Relaxed point defects in HfNF (P21/c)

Each is one defect in a periodic cell, named by the atoms that it adds and removes. Nearby atoms may have rearranged, and its site needn't be the most stable one. Unless it was free, the lattice is the bulk crystal's, which may come from another functional.

One F vacancy (F23Hf24N24, charge -1), loosely relaxed in r2SCAN:
71
Lattice="6.2468 -5.2906 -5.2756 6.2468 5.2906 -5.2756 3.4497 0 10.5798" pbc="T T T"
F 8.979 0.864 -7.075
Hf 10.897 -0.113 -6.755
F 9.323 -1.731 -6.171
N 11.376 1.303 -5.314
N 6.447 -1.309 -5.237
N 11.761 -1.316 -5.205
N 6.46 3.977 -5.219
F 8.527 -3.512 -4.543
F 8.509 1.741 -4.446
Hf 5.106 -2.547 -4.143
Hf 10.407 -2.537 -4.126
Hf 5.106 2.76 -4.142
Hf 6.929 0.1 -3.773
Hf 12.253 0.116 -3.764
F 8.851 -0.889 -3.501
N 5.583 -3.953 -2.677
N 5.584 1.331 -2.686
N 10.899 1.34 -2.67
N 5.988 -1.347 -2.592
N 11.299 -1.335 -2.57
N 5.976 3.941 -2.579
F 2.723 0.87 -1.811
F 8.032 0.871 -1.792
F 13.345 0.853 -1.725
Hf 4.641 -0.122 -1.496
Hf 9.953 -0.105 -1.477
Hf 15.271 -0.109 -1.453
Hf 6.494 -2.799 -1.151
Hf 6.456 2.528 -1.126
F 3.082 -1.78 -0.897
F 8.374 -1.668 -0.77
F 8.376 3.417 -0.82
N 5.103 1.306 -0.043
N 10.425 1.305 -0.019
N 5.519 -1.301 0.058
N 10.846 -1.304 0.071
F 7.548 1.738 0.908
F 12.877 1.774 0.89
F 7.528 -3.444 1.003
Hf 4.178 -2.525 1.147
Hf 9.475 -2.532 1.158
Hf 9.471 2.756 1.156
Hf 5.986 0.098 1.514
Hf 11.317 0.109 1.528
Hf 0.72 0.123 1.584
F 2.623 -0.965 1.703
F 13.239 -0.881 1.777
F 7.908 -0.843 1.846
F 7.915 4.408 1.799
N 9.961 -3.952 2.618
N 4.638 1.348 2.602
N 9.968 1.341 2.621
N 5.029 -1.325 2.701
N 10.364 -1.337 2.706
N 10.363 3.953 2.712
F 7.09 0.894 3.551
Hf 9.015 -0.102 3.796
Hf 3.623 -0.036 3.763
Hf 10.85 -2.761 4.167
Hf 5.506 -2.724 4.155
Hf 5.529 2.541 4.159
Hf 10.847 2.543 4.176
F 7.437 -1.773 4.442
F 7.457 3.519 4.439
N 4.162 1.321 5.242
N 9.514 -3.987 5.272
N 4.543 -1.298 5.338
N 9.497 1.302 5.258
F 6.623 1.77 6.152
Hf 5.05 0.102 6.789
F 6.978 -0.877 7.059

One N vacancy (F24Hf24N23, charge +3), loosely relaxed in r2SCAN:
71
Lattice="6.2468 -5.2906 -5.2756 6.2468 5.2906 -5.2756 3.4497 0 10.5798" pbc="T T T"
F 8.988 0.969 -7.049
Hf 10.856 -0.121 -6.744
F 9.268 -1.679 -6.082
N 11.44 1.269 -5.283
N 6.444 4.014 -5.255
N 11.714 -1.32 -5.206
N 6.372 -1.299 -4.954
F 8.45 -3.551 -4.398
F 8.559 1.741 -4.434
Hf 10.433 2.749 -4.164
Hf 5.102 2.779 -4.183
Hf 10.36 -2.508 -4.07
Hf 7.062 0.295 -3.89
Hf 12.229 0.063 -3.692
F 8.824 -0.931 -3.463
N 5.665 -3.726 -2.66
N 5.636 1.172 -2.684
N 10.836 1.334 -2.701
N 5.934 3.957 -2.595
N 11.266 -1.34 -2.525
F 8.042 -4.484 -1.753
F 8.042 0.886 -1.806
F 13.324 0.866 -1.808
F 2.663 0.982 -1.708
Hf 9.913 -0.117 -1.446
Hf 4.498 0.024 -1.407
Hf 6.449 2.543 -1.106
Hf 6.567 -2.926 -0.967
F 8.41 -1.773 -0.875
F 3.052 -1.708 -0.789
F 8.347 3.504 -0.818
N 5.61 -1.287 -0.226
N 5.018 1.335 -0.033
N 10.428 1.306 -0.039
N 10.83 -1.316 0.133
F 7.518 1.747 0.815
F 12.815 1.691 0.826
F 7.609 -3.556 0.871
Hf 9.47 2.755 1.103
Hf 9.496 -2.528 1.197
Hf 0.692 0.119 1.488
Hf 6.027 0.125 1.462
Hf 11.29 0.119 1.537
F 2.579 -0.888 1.78
F 7.93 -0.885 1.755
F 7.897 4.369 1.846
F 13.218 -0.842 1.868
N 10.017 -3.951 2.622
N 5.087 -1.345 2.561
N 4.704 1.336 2.59
N 9.917 1.351 2.604
N 10.379 3.96 2.642
N 10.329 -1.316 2.832
F 7.105 0.864 3.499
Hf 3.728 -0.098 3.748
Hf 9.013 5.169 3.725
Hf 8.994 -0.062 3.814
Hf 5.51 -2.771 4.097
Hf 10.877 2.591 4.089
Hf 10.837 -2.75 4.198
Hf 5.532 2.529 4.183
F 7.442 -1.808 4.397
F 7.453 3.487 4.517
N 9.429 -4 5.221
N 4.167 1.305 5.236
N 9.588 1.364 5.238
N 4.606 -1.309 5.267
F 6.664 1.708 6.169
Hf 8.442 -2.667 6.291
Hf 5.089 0.107 6.743
F 7.068 -0.914 7.199

One Hf vacancy (F24Hf23N24, charge -4), loosely relaxed in r2SCAN:
71
Lattice="6.2468 -5.2906 -5.2756 6.2468 5.2906 -5.2756 3.4497 0 10.5798" pbc="T T T"
F 8.93 0.818 -7.138
Hf 10.896 -0.121 -6.789
F 9.347 -1.637 -6.201
N 6.49 -1.296 -5.231
N 11.814 -1.319 -5.154
N 11.386 1.282 -5.234
F 8.558 -3.305 -4.589
F 8.518 1.71 -4.454
Hf 10.43 -2.537 -4.173
Hf 5.15 -2.625 -4.12
Hf 5.113 2.839 -4.142
Hf 6.957 0.104 -3.798
Hf 12.241 0.11 -3.735
F 8.887 -0.823 -3.469
N 5.606 1.288 -2.726
N 5.382 -3.854 -2.573
N 6.086 -1.332 -2.587
N 11.259 -1.343 -2.553
N 10.872 1.352 -2.619
N 5.798 3.859 -2.52
F 13.318 0.844 -1.772
F 2.76 0.855 -1.831
F 8.052 0.92 -1.732
F 8.038 -4.327 -1.517
Hf 4.681 -0.129 -1.549
Hf 9.939 -0.118 -1.458
Hf 15.284 -0.115 -1.448
Hf 6.446 -2.835 -1.186
Hf 6.441 2.556 -1.187
F 3.063 -1.784 -0.836
F 8.4 -1.715 -0.828
F 8.343 3.474 -0.748
N 5.107 1.306 -0.082
N 5.514 -1.31 0.041
N 10.429 1.293 0.005
N 10.836 -1.321 0.079
F 12.861 1.846 0.825
F 7.571 -3.499 1.001
F 7.552 1.719 0.987
Hf 9.494 -2.566 1.155
Hf 4.186 -2.514 1.177
Hf 9.477 2.751 1.167
Hf 6.015 0.102 1.464
Hf 11.274 0.091 1.566
F 13.185 -0.864 1.681
F 7.92 -0.859 1.76
F 7.928 4.399 1.81
F 2.711 -1.154 1.986
N 10.045 -3.978 2.546
N 4.64 1.318 2.556
N 9.907 1.34 2.624
N 10.433 3.94 2.634
N 10.324 -1.352 2.708
N 5.164 -1.338 2.696
F 7.074 0.894 3.557
Hf 3.668 -0.13 3.713
Hf 9.006 -0.116 3.843
Hf 5.508 2.519 4.141
Hf 10.818 -2.801 4.205
Hf 5.543 -2.749 4.171
Hf 10.808 2.568 4.187
F 7.431 -1.675 4.401
F 7.358 3.532 4.39
N 9.359 -3.873 5.081
N 4.176 1.29 5.195
N 9.783 3.911 5.22
N 4.547 -1.309 5.277
N 9.491 1.278 5.262
F 6.62 1.765 6.139
Hf 5.088 0.1 6.759
F 7.02 -0.885 7.073

One Hf vacancy (F24Hf23N24, charge -3, atomic moments summing to 0.7 μB), loosely relaxed in r2SCAN:
71
Lattice="6.2468 -5.2906 -5.2756 6.2468 5.2906 -5.2756 3.4497 0 10.5798" pbc="T T T"
F 8.953 0.844 -7.145
Hf 10.88 -0.146 -6.782
F 9.333 -1.653 -6.226
N 11.389 1.303 -5.295
N 6.339 3.918 -5.345
N 6.473 -1.314 -5.229
N 11.793 -1.311 -5.166
F 8.557 -3.3 -4.58
F 8.519 1.704 -4.461
Hf 10.429 -2.542 -4.153
Hf 5.119 -2.603 -4.144
Hf 5.107 2.84 -4.147
Hf 6.943 0.108 -3.794
Hf 12.235 0.117 -3.749
F 8.87 -0.832 -3.463
N 5.606 1.291 -2.713
N 5.443 -3.917 -2.638
N 6.03 -1.362 -2.585
N 11.271 -1.336 -2.556
N 10.876 1.353 -2.648
N 5.808 3.871 -2.536
F 2.753 0.863 -1.823
F 13.319 0.85 -1.769
F 8.043 0.912 -1.736
F 8.043 -4.32 -1.519
Hf 4.671 -0.123 -1.531
Hf 9.94 -0.111 -1.469
Hf 6.488 -2.819 -1.169
Hf 6.442 2.556 -1.176
F 3.072 -1.779 -0.842
F 8.387 -1.72 -0.827
F 8.341 3.479 -0.751
N 5.112 1.31 -0.067
N 5.54 -1.304 0.045
N 10.43 1.298 -0.01
N 10.818 -1.316 0.077
F 12.855 1.841 0.831
F 7.558 -3.489 0.99
F 7.554 1.728 0.971
Hf 9.489 -2.559 1.17
Hf 4.186 -2.498 1.17
Hf 9.478 2.751 1.158
Hf 6.025 0.109 1.478
Hf 11.281 0.094 1.554
F 13.19 -0.865 1.676
F 7.935 -0.855 1.774
F 7.917 4.406 1.81
F 2.717 -1.15 1.98
N 10.014 -3.966 2.592
N 4.643 1.322 2.576
N 9.921 1.34 2.619
N 10.416 3.942 2.643
N 10.35 -1.351 2.719
N 5.158 -1.334 2.696
F 7.082 0.887 3.557
Hf 3.668 -0.129 3.722
Hf 9.013 -0.115 3.831
Hf 9.021 5.144 3.814
Hf 10.844 -2.793 4.212
Hf 5.542 -2.748 4.161
Hf 5.503 2.523 4.152
Hf 10.817 2.565 4.186
F 7.448 -1.713 4.395
F 7.367 3.524 4.396
N 9.372 -3.929 5.141
N 4.167 1.294 5.22
N 4.556 -1.305 5.286
N 9.502 1.274 5.263
F 6.615 1.767 6.143
Hf 5.075 0.107 6.77
F 7 -0.88 7.066

One interstitial F atom (F25Hf24N24, charge -1), relaxed in r2SCAN:
73
Lattice="6.2468 -5.2906 -5.2756 6.2468 5.2906 -5.2756 3.4497 0 10.5798" pbc="T T T"
F 8.952 0.889 -7.02
Hf 10.871 -0.049 -6.779
F 9.333 -1.718 -6.121
N 6.442 -1.275 -5.268
N 11.33 1.365 -5.339
N 6.407 4.031 -5.259
N 11.763 -1.243 -5.24
F 8.504 -3.429 -4.373
F 8.444 1.855 -4.42
Hf 5.105 -2.509 -4.157
Hf 5.079 2.799 -4.165
Hf 10.433 -2.489 -4.138
Hf 6.926 -5.148 -3.787
Hf 6.902 0.158 -3.823
Hf 12.209 0.184 -3.787
F 8.835 -0.711 -3.572
N 5.597 -3.913 -2.683
N 5.57 1.398 -2.706
N 10.879 1.422 -2.706
N 5.947 -1.28 -2.634
N 11.245 -1.243 -2.597
N 5.971 4 -2.615
F 8.028 -4.438 -1.844
F 8.001 0.975 -1.76
F 2.705 1.017 -1.679
F 13.308 0.956 -1.675
Hf 4.618 -0.043 -1.526
Hf 9.9 -0.011 -1.498
Hf 15.243 -0.03 -1.504
Hf 6.458 -2.688 -1.169
F 8.41 -1.826 -1.176
Hf 6.473 2.61 -1.155
F 3.027 -1.736 -0.873
F 8.391 3.599 -0.944
N 5.147 1.358 -0.051
N 10.474 1.424 -0.08
N 5.48 -1.265 0.003
N 10.761 -1.209 0.04
F 7.542 -3.455 0.733
F 8.05 -0.396 0.892
F 7.529 2.091 0.882
Hf 4.133 -2.471 1.112
F 12.904 1.67 1.056
Hf 9.491 2.812 1.112
Hf 9.411 -2.41 1.207
Hf 6.056 0.137 1.441
Hf 11.343 0.196 1.473
F 2.602 -0.816 1.678
F 13.233 -0.895 1.765
F 7.893 4.604 1.811
N 9.959 -3.882 2.606
N 5.029 -1.254 2.641
N 4.712 1.417 2.596
N 9.983 1.387 2.568
N 10.483 -1.272 2.683
N 10.326 4.016 2.681
F 7.951 -1.834 2.754
F 7.174 0.723 3.324
Hf 9.062 -0.117 3.733
Hf 3.705 0.002 3.757
Hf 10.876 -2.708 4.145
Hf 5.542 -2.631 4.093
Hf 10.812 2.593 4.137
Hf 5.466 2.651 4.163
F 7.413 3.54 4.393
F 7.243 -1.666 4.962
N 9.517 -3.936 5.25
N 9.464 1.345 5.213
N 4.123 1.413 5.235
N 4.55 -1.203 5.301
F 6.604 1.794 6.092
Hf 5.02 0.19 6.76
F 6.894 -0.708 7.256

One interstitial N atom (F24Hf24N25, charge +3), loosely relaxed in r2SCAN:
73
Lattice="6.2468 -5.2906 -5.2756 6.2468 5.2906 -5.2756 3.4497 0 10.5798" pbc="T T T"
F 8.897 0.876 -7.129
Hf 10.869 -0.101 -6.725
Hf 7.453 2.659 -6.294
F 9.316 -1.732 -6.109
N 11.337 1.326 -5.256
N 6.4 -1.342 -5.216
N 11.781 -1.281 -5.224
N 6.516 4.001 -5.188
F 8.515 -3.512 -4.465
F 8.496 1.791 -4.401
Hf 10.438 -2.551 -4.185
Hf 5.118 2.746 -4.153
Hf 5.073 -2.548 -4.072
Hf 6.935 0.102 -3.8
Hf 12.231 0.136 -3.762
Hf 6.94 -5.157 -3.697
F 8.84 -0.87 -3.464
N 5.599 1.331 -2.764
N 5.566 -3.943 -2.624
N 11.285 -1.356 -2.602
N 6.015 -1.333 -2.576
N 10.87 1.343 -2.565
N 5.952 3.964 -2.59
F 8.053 -4.37 -1.816
F 2.733 0.86 -1.834
F 8.014 0.913 -1.77
F 13.359 0.923 -1.76
Hf 9.896 -0.21 -1.595
Hf 4.657 -0.109 -1.504
Hf 15.248 -0.062 -1.416
Hf 6.474 2.551 -1.161
Hf 6.47 -2.742 -1.092
F 8.419 -1.776 -0.819
F 3.102 -1.721 -0.806
F 8.366 3.612 -0.844
N 5.145 1.313 -0.087
N 10.907 -1.266 0.033
N 10.193 1.256 0.043
N 5.516 -1.297 0.081
F 7.601 -3.529 0.835
F 12.811 1.7 0.844
N 9.364 0.693 0.939
F 7.408 2.037 0.93
Hf 4.171 -2.511 1.18
Hf 9.509 -2.536 1.157
Hf 9.337 3.052 1.152
Hf 11.477 -0.037 1.533
Hf 6.042 0.123 1.498
F 13.274 -0.99 1.798
F 2.632 -0.869 1.828
F 7.939 4.54 1.755
F 7.847 -1.071 1.989
N 9.652 1.112 2.199
N 9.993 -3.95 2.637
N 4.679 1.331 2.566
N 5.1 -1.326 2.728
N 10.417 -1.326 2.734
N 10.302 3.895 2.728
F 7.092 0.894 3.509
Hf 3.708 -0.062 3.748
Hf 8.929 -0.243 3.846
Hf 5.537 -2.696 4.133
Hf 5.589 2.512 4.11
Hf 10.87 -2.773 4.225
F 7.488 3.57 4.416
F 7.409 -1.738 4.504
N 9.548 1.309 5.073
N 4.241 1.324 5.245
N 9.491 -3.994 5.31
N 4.528 -1.304 5.343
F 6.67 1.735 6.114
Hf 5.093 0.148 6.812
F 6.958 -0.946 7.097

One interstitial N atom (F24Hf24N25, charge -1), loosely relaxed in r2SCAN:
73
Lattice="6.2468 -5.2906 -5.2756 6.2468 5.2906 -5.2756 3.4497 0 10.5798" pbc="T T T"
F 8.97 0.887 -6.985
Hf 10.879 -0.11 -6.758
F 9.326 -1.775 -6.154
N 11.364 1.309 -5.302
N 6.428 -1.332 -5.241
N 11.803 -1.311 -5.216
N 6.459 3.961 -5.197
F 8.486 -3.505 -4.43
F 8.487 1.776 -4.359
Hf 5.076 -2.554 -4.138
Hf 10.413 -2.532 -4.15
Hf 5.1 2.732 -4.133
Hf 10.409 2.767 -4.138
Hf 6.922 0.073 -3.775
Hf 12.236 0.103 -3.736
F 8.835 -0.908 -3.584
N 5.562 -3.961 -2.672
N 5.59 1.319 -2.681
N 10.885 1.347 -2.675
N 5.965 -1.362 -2.6
N 11.232 -1.308 -2.594
N 5.951 3.949 -2.585
F 8.023 -4.394 -1.801
F 7.982 0.676 -1.77
F 2.686 0.884 -1.757
F 13.308 0.965 -1.699
Hf 4.621 -0.113 -1.512
Hf 9.935 -0.101 -1.475
F 8.422 3.184 -1.268
Hf 6.467 2.535 -1.169
Hf 6.459 -2.766 -1.131
F 3.084 -1.786 -0.816
F 8.399 -1.811 -0.84
N 5.104 1.298 -0.06
N 5.525 -1.31 0.035
N 10.431 1.311 -0.028
N 10.854 -1.253 0.051
F 7.584 -3.544 0.86
F 7.565 1.772 0.864
F 12.859 1.762 0.924
Hf 9.517 -2.543 1.112
Hf 9.464 2.688 1.174
Hf 0.669 0.099 1.5
Hf 5.997 0.115 1.484
Hf 11.326 0.095 1.526
F 2.625 -0.783 1.725
F 7.915 -0.852 1.8
F 13.225 -0.844 1.856
F 7.735 4.325 2.157
N 9.901 -3.944 2.625
N 4.694 1.374 2.565
N 10.378 -1.355 2.698
N 5.042 -1.329 2.665
N 9.989 1.303 2.656
N 10.409 3.914 2.794
F 7.126 0.921 3.514
Hf 3.69 -0.065 3.76
Hf 9.02 -0.122 3.797
Hf 9.015 5.133 3.807
Hf 5.508 -2.768 4.112
Hf 5.582 2.579 4.118
Hf 10.829 -2.773 4.161
Hf 10.868 2.507 4.194
F 7.404 -1.751 4.467
F 7.454 3.562 4.576
N 4.314 1.444 5.19
N 9.486 -4.004 5.269
N 4.582 -1.306 5.301
N 9.488 1.281 5.272
N 3.32 -0.672 5.748
F 6.66 1.781 6.221
Hf 4.971 0.125 6.816
F 6.953 -0.897 7.115

One interstitial N atom (F24Hf24N25, charge -3), loosely relaxed in r2SCAN:
73
Lattice="6.2468 -5.2906 -5.2756 6.2468 5.2906 -5.2756 3.4497 0 10.5798" pbc="T T T"
F 8.868 0.842 -7.041
Hf 10.787 -0.058 -6.842
F 9.28 -1.801 -6.505
N 11.418 1.268 -5.361
N 11.423 -1.331 -5.318
N 6.487 -1.239 -5.242
N 6.395 4.024 -5.226
F 8.484 -3.348 -4.461
F 8.564 1.64 -4.342
Hf 10.391 -2.657 -4.084
Hf 5.106 -2.464 -4.125
Hf 10.454 2.64 -4.062
Hf 5.111 2.743 -4.083
Hf 12.419 -0.152 -4.019
Hf 6.933 -5.145 -3.775
Hf 6.994 0.15 -3.741
F 8.917 -0.948 -3.576
N 5.531 -3.894 -2.704
N 11.162 1.215 -2.7
N 11.349 -1.489 -2.639
N 6.013 -1.307 -2.593
N 5.715 1.381 -2.637
N 5.96 4.039 -2.58
F 13.811 -0.651 -2.534
F 8.7 3.111 -2.06
F 8.001 -4.377 -1.886
F 8.142 0.567 -1.823
Hf 10.079 -0.116 -1.583
F 2.76 0.763 -1.583
Hf 4.73 -0.001 -1.462
Hf 15.324 0.036 -1.422
Hf 6.439 -2.756 -1.142
Hf 6.595 2.812 -0.992
F 3.017 -1.968 -0.875
F 8.361 -1.91 -0.78
N 10.44 1.299 -0.084
N 10.822 -1.335 0.037
N 5.262 1.334 0.022
N 5.468 -1.338 0.065
N 7.874 3.987 0.229
F 7.594 -3.603 0.934
F 7.686 1.308 0.938
F 12.823 1.877 1.044
Hf 9.471 -2.548 1.142
Hf 9.403 2.819 1.077
F 2.653 -0.579 1.415
Hf 5.988 0.054 1.538
Hf 11.249 0.145 1.5
F 13.211 -0.744 1.718
F 7.83 -1.083 1.94
N 10.053 -3.902 2.642
N 4.574 1.2 2.637
N 9.922 1.362 2.616
N 5.016 -1.413 2.72
N 10.303 -1.297 2.679
N 10.262 3.999 2.682
F 7.052 0.861 3.544
Hf 3.58 -0.28 3.843
Hf 9.004 -0.068 3.815
F 7.322 -3.919 3.936
Hf 5.474 2.443 4.137
Hf 10.779 2.594 4.116
Hf 5.588 -2.785 4.156
Hf 10.869 -2.657 4.155
F 7.416 -1.518 4.638
F 7.335 3.186 4.728
N 9.584 -3.889 5.315
N 4.608 -1.338 5.348
N 4.142 1.251 5.269
N 9.513 1.344 5.285
F 6.624 1.645 6.501
Hf 5.062 0.086 6.797
F 6.975 -0.872 7.183

One interstitial N atom (F24Hf24N25, charge +2, atomic moments summing to 0.8 μB), loosely relaxed in r2SCAN:
73
Lattice="6.2468 -5.2906 -5.2756 6.2468 5.2906 -5.2756 3.4497 0 10.5798" pbc="T T T"
F 8.988 0.849 -7.029
Hf 10.915 -0.126 -6.768
F 9.326 -1.791 -6.107
N 6.395 -1.295 -5.261
N 11.368 1.303 -5.307
N 11.794 -1.323 -5.231
N 6.393 4.008 -5.219
F 8.47 1.785 -4.461
F 8.494 -3.536 -4.423
Hf 10.427 -2.6 -4.215
Hf 5.071 -2.539 -4.138
Hf 5.048 2.772 -4.128
Hf 6.852 0.139 -3.806
Hf 12.264 0.112 -3.821
F 8.8 -0.85 -3.564
N 5.581 -3.959 -2.685
N 5.515 1.341 -2.702
N 10.868 1.341 -2.688
N 11.257 -1.383 -2.646
N 5.951 -1.333 -2.602
N 6.002 3.943 -2.591
F 7.977 0.925 -1.9
F 8.029 -4.482 -1.781
Hf 9.846 -0.15 -1.843
F 2.671 0.884 -1.793
F 13.296 0.887 -1.77
Hf 4.605 -0.115 -1.514
Hf 15.211 -0.072 -1.442
Hf 6.46 -2.748 -1.158
Hf 6.477 2.522 -1.172
F 8.408 -1.931 -0.94
F 3.06 -1.745 -0.85
F 8.375 3.48 -0.825
N 5.145 1.283 -0.059
N 10.833 -1.09 0.032
N 10.316 1.206 0.028
N 5.517 -1.313 0.052
N 9.777 -0.068 0.263
F 7.563 -3.548 0.904
F 7.564 1.71 0.931
F 12.84 1.761 0.916
Hf 4.156 -2.509 1.111
Hf 9.444 -2.518 1.184
Hf 9.397 2.839 1.247
Hf 0.688 0.113 1.509
Hf 6.024 0.09 1.5
Hf 11.408 0.155 1.74
F 2.621 -0.89 1.774
F 7.893 4.381 1.78
F 13.26 -0.91 1.866
F 7.856 -0.976 1.974
N 9.913 -3.909 2.604
N 4.674 1.306 2.588
N 10.003 1.396 2.641
N 5.053 -1.362 2.71
N 10.417 -1.324 2.708
N 10.316 4.009 2.735
F 7.082 0.937 3.55
Hf 3.693 -0.113 3.784
Hf 8.999 -0.09 3.801
Hf 5.532 -2.739 4.131
Hf 5.527 2.506 4.082
Hf 10.838 -2.755 4.183
Hf 10.818 2.598 4.222
F 7.397 3.567 4.412
F 7.391 -1.796 4.474
N 9.446 1.334 5.24
N 4.187 1.359 5.236
N 9.494 -3.968 5.262
N 4.533 -1.367 5.361
F 6.577 1.83 6.152
Hf 5.037 0.13 6.814
F 6.937 -0.86 7.085

One interstitial Hf atom (F24Hf25N24, charge +4), loosely relaxed in r2SCAN:
73
Lattice="6.2468 -5.2906 -5.2756 6.2468 5.2906 -5.2756 3.4497 0 10.5798" pbc="T T T"
F 8.876 0.882 -7.12
Hf 10.856 -0.092 -6.808
F 9.308 -1.724 -6.102
N 11.361 1.332 -5.366
N 6.423 -1.342 -5.253
N 11.772 -1.268 -5.288
N 6.499 3.957 -5.228
F 8.492 -3.494 -4.46
F 8.485 1.68 -4.315
Hf 10.425 -2.541 -4.232
Hf 5.115 2.746 -4.164
Hf 5.08 -2.553 -4.129
Hf 6.923 0.083 -3.857
Hf 12.382 0.144 -3.926
F 8.874 -0.853 -3.437
N 11.064 1.354 -2.778
N 5.565 -3.95 -2.701
N 11.497 -1.388 -2.688
N 5.659 1.333 -2.734
N 6.018 -1.337 -2.607
N 5.949 3.971 -2.629
Hf 10.164 -0.153 -1.921
F 2.781 0.841 -1.811
F 13.4 0.878 -1.754
F 7.998 -4.324 -1.692
Hf 4.684 -0.089 -1.527
Hf 15.27 -0.106 -1.427
F 8.035 0.809 -1.436
Hf 6.444 -2.751 -1.17
Hf 6.449 2.606 -1.199
F 3.054 -1.84 -0.775
F 8.361 3.567 -0.8
F 8.26 -1.616 -0.592
N 10.32 1.313 -0.181
N 5.122 1.341 -0.062
N 10.666 -1.209 0.004
N 5.497 -1.275 0.068
Hf 8.803 0.25 0.476
F 12.819 1.727 0.85
F 7.622 -3.577 0.896
F 7.493 1.788 0.917
Hf 4.154 -2.525 1.079
Hf 9.545 -2.719 1.193
Hf 9.489 2.992 1.182
Hf 11.433 0.045 1.543
Hf 0.689 0.12 1.5
Hf 5.777 0.126 1.6
F 8.019 4.44 1.72
F 13.242 -0.98 1.81
F 2.564 -0.828 1.836
F 7.761 -0.915 1.912
N 9.713 1.136 2.274
N 4.506 1.388 2.631
N 10.054 -4.03 2.65
N 10.384 -1.372 2.681
N 4.923 -1.344 2.727
N 10.408 3.892 2.728
F 7 0.894 3.479
Hf 8.96 -0.177 3.831
Hf 3.629 -0.101 3.821
Hf 5.552 -2.731 4.125
Hf 5.545 2.517 4.136
Hf 10.871 -2.781 4.192
Hf 10.864 2.56 4.203
F 7.424 -1.737 4.425
F 7.446 3.535 4.463
N 9.504 1.286 5.141
N 9.492 -4 5.26
N 4.274 1.28 5.277
N 4.623 -1.302 5.357
F 6.666 1.734 6.139
Hf 5.184 0.098 6.825
F 7.029 -0.944 7.101

One interstitial Hf atom (F24Hf25N24, charge +3, atomic moments summing to 0.9 μB), loosely relaxed in r2SCAN:
73
Lattice="6.2468 -5.2906 -5.2756 6.2468 5.2906 -5.2756 3.4497 0 10.5798" pbc="T T T"
F 8.876 0.887 -7.121
Hf 10.852 -0.099 -6.818
F 9.306 -1.727 -6.1
N 11.347 1.324 -5.373
N 11.769 -1.27 -5.3
N 6.429 -1.34 -5.242
N 6.496 3.952 -5.237
F 8.49 -3.491 -4.45
F 8.486 1.686 -4.32
Hf 10.424 -2.527 -4.216
Hf 5.113 2.745 -4.165
Hf 10.405 2.763 -4.184
Hf 5.085 -2.556 -4.134
Hf 12.367 0.136 -3.911
Hf 6.925 0.081 -3.842
F 8.877 -0.85 -3.436
N 11.084 1.371 -2.777
N 5.566 -3.958 -2.707
N 11.475 -1.377 -2.696
N 5.646 1.332 -2.727
N 6.011 -1.341 -2.598
N 5.954 3.965 -2.636
Hf 10.137 -0.12 -1.854
F 2.779 0.847 -1.798
F 7.992 -4.333 -1.698
F 13.407 0.865 -1.738
Hf 4.681 -0.091 -1.517
F 8.047 0.828 -1.506
Hf 15.276 -0.109 -1.438
Hf 6.434 -2.762 -1.164
Hf 6.449 2.6 -1.193
F 3.051 -1.841 -0.787
F 8.364 3.576 -0.816
F 8.249 -1.689 -0.592
N 10.352 1.355 -0.153
N 5.121 1.34 -0.054
N 10.685 -1.221 -0.009
N 5.501 -1.278 0.074
Hf 8.795 0.212 0.443
F 12.846 1.726 0.845
F 7.621 -3.605 0.912
F 7.507 1.81 0.882
Hf 9.541 -2.699 1.195
Hf 9.505 2.975 1.171
Hf 0.688 0.114 1.492
Hf 11.389 0.066 1.529
Hf 5.792 0.128 1.61
F 8.011 4.425 1.73
F 13.231 -0.975 1.809
F 2.562 -0.828 1.821
F 7.765 -0.962 1.91
N 9.718 1.164 2.311
N 10.052 -4.026 2.649
N 4.509 1.391 2.629
N 10.389 -1.376 2.7
N 4.918 -1.328 2.729
N 10.42 3.898 2.719
F 7.009 0.883 3.463
Hf 8.967 -0.174 3.821
Hf 3.632 -0.089 3.827
Hf 5.547 -2.734 4.131
Hf 5.532 2.55 4.132
Hf 10.873 -2.779 4.19
Hf 10.855 2.545 4.181
F 7.434 -1.737 4.435
F 7.446 3.525 4.465
N 9.506 1.282 5.156
N 9.493 -4.003 5.256
N 4.266 1.297 5.277
N 4.627 -1.275 5.351
F 6.67 1.725 6.146
Hf 5.18 0.108 6.814
F 7.028 -0.937 7.102
